Relaxed surfaces of NiOsSb4 (P2/m)

Miller indices refer to the conventional cell with roughly a = 5.8 Å, b = 3.4 Å, c = 6.6 Å, beta = 90.3°. A slab's termination, or an adsorbate's site, needn't be the most stable one. Unless it was free, the lattice is the bulk crystal's, which may come from another functional.

A (110) slab (8 Ni, 8 Os and 32 Sb atoms), relaxed in r2SCAN+rVV10:
48
Lattice="6.5092 0 0 -0.0444 13.2788 0 0 0 24.4872" pbc="T T F"
Sb 2.203 3.395 7.346
Sb 2.18 10.035 7.346
Sb 0.838 0.094 7.423
Sb 0.815 6.733 7.423
Ni 6.485 4.433 8.031
Ni 6.463 11.072 8.031
Os 3.1 1.123 8.194
Os 3.078 7.762 8.194
Sb 5.518 2.136 8.331
Sb 4.111 5.375 8.274
Sb 5.496 8.775 8.331
Sb 4.089 12.014 8.274
Sb 0.891 5.177 10.203
Sb 0.869 11.816 10.203
Sb 2.254 1.955 10.388
Sb 2.232 8.594 10.388
Os 3.246 6.14 10.796
Os 3.224 12.78 10.796
Ni 6.466 2.874 10.86
Ni 6.443 9.513 10.86
Sb 5.628 0.519 11.279
Sb 4.186 3.797 11.349
Sb 5.606 7.159 11.279
Sb 4.163 10.437 11.349
Sb 2.279 0.308 13.138
Sb 2.257 6.948 13.138
Sb 0.836 3.586 13.208
Sb 0.814 10.226 13.208
Ni -0.001 1.232 13.628
Ni -0.023 7.871 13.628
Os 3.197 4.605 13.691
Os 3.175 11.244 13.691
Sb 4.21 2.151 14.1
Sb 4.188 8.791 14.1
Sb 5.552 5.569 14.284
Sb 5.529 12.208 14.284
Sb 0.946 1.97 16.156
Sb 2.332 5.37 16.214
Sb 0.924 8.609 16.156
Sb 2.31 12.01 16.214
Os 3.364 2.983 16.294
Os 3.342 9.622 16.294
Ni 6.467 6.312 16.456
Ni 6.444 12.952 16.456
Sb 4.262 0.71 17.142
Sb 5.627 4.012 17.065
Sb 4.24 7.35 17.142
Sb 5.605 10.651 17.065

A (010) slab (8 Ni, 8 Os and 32 Sb atoms), relaxed in r2SCAN+rVV10:
48
Lattice="6.5092 0 0 -0.0444 11.2962 0 0 0 28.3404" pbc="T T F"
Sb 0.998 7.427 7.565
Sb 5.445 9.518 7.565
Sb 4.289 6.097 8.485
Sb 2.153 10.847 8.485
Os 3.221 8.472 8.591
Sb 4.258 1.407 8.873
Sb 2.229 4.241 8.873
Ni 6.37 0.071 9.069
Ni 0.117 5.577 9.069
Sb 0.88 1.678 10.72
Sb 5.607 3.97 10.72
Sb 0.85 7.32 10.681
Sb 5.592 9.624 10.681
Os 3.243 2.824 10.925
Os 3.221 8.472 10.895
Sb 4.206 1.005 12.452
Sb 2.281 4.643 12.452
Ni 6.485 5.672 12.473
Sb 4.186 6.709 12.495
Sb 2.256 10.236 12.495
Ni -0.042 11.272 12.473
Os 3.243 2.824 14.109
Sb 0.877 1.702 14.152
Sb 5.61 3.946 14.152
Sb 0.855 7.35 14.189
Os 3.221 8.472 14.231
Sb 5.587 9.594 14.189
Sb 4.208 1.061 15.846
Sb 2.279 4.587 15.846
Ni 6.507 0.024 15.868
Ni -0.02 5.624 15.868
Sb 4.184 6.653 15.889
Sb 2.258 10.291 15.889
Os 3.243 2.824 17.446
Os 3.221 8.472 17.416
Sb 0.858 7.326 17.621
Sb 5.584 9.618 17.621
Sb 0.873 1.672 17.66
Sb 5.614 3.976 17.66
Ni 6.348 5.719 19.272
Ni 0.095 11.225 19.272
Sb 4.236 7.055 19.468
Sb 2.206 9.889 19.468
Os 3.243 2.824 19.75
Sb 4.311 0.449 19.855
Sb 2.176 5.199 19.855
Sb 1.02 1.779 20.776
Sb 5.467 3.87 20.776
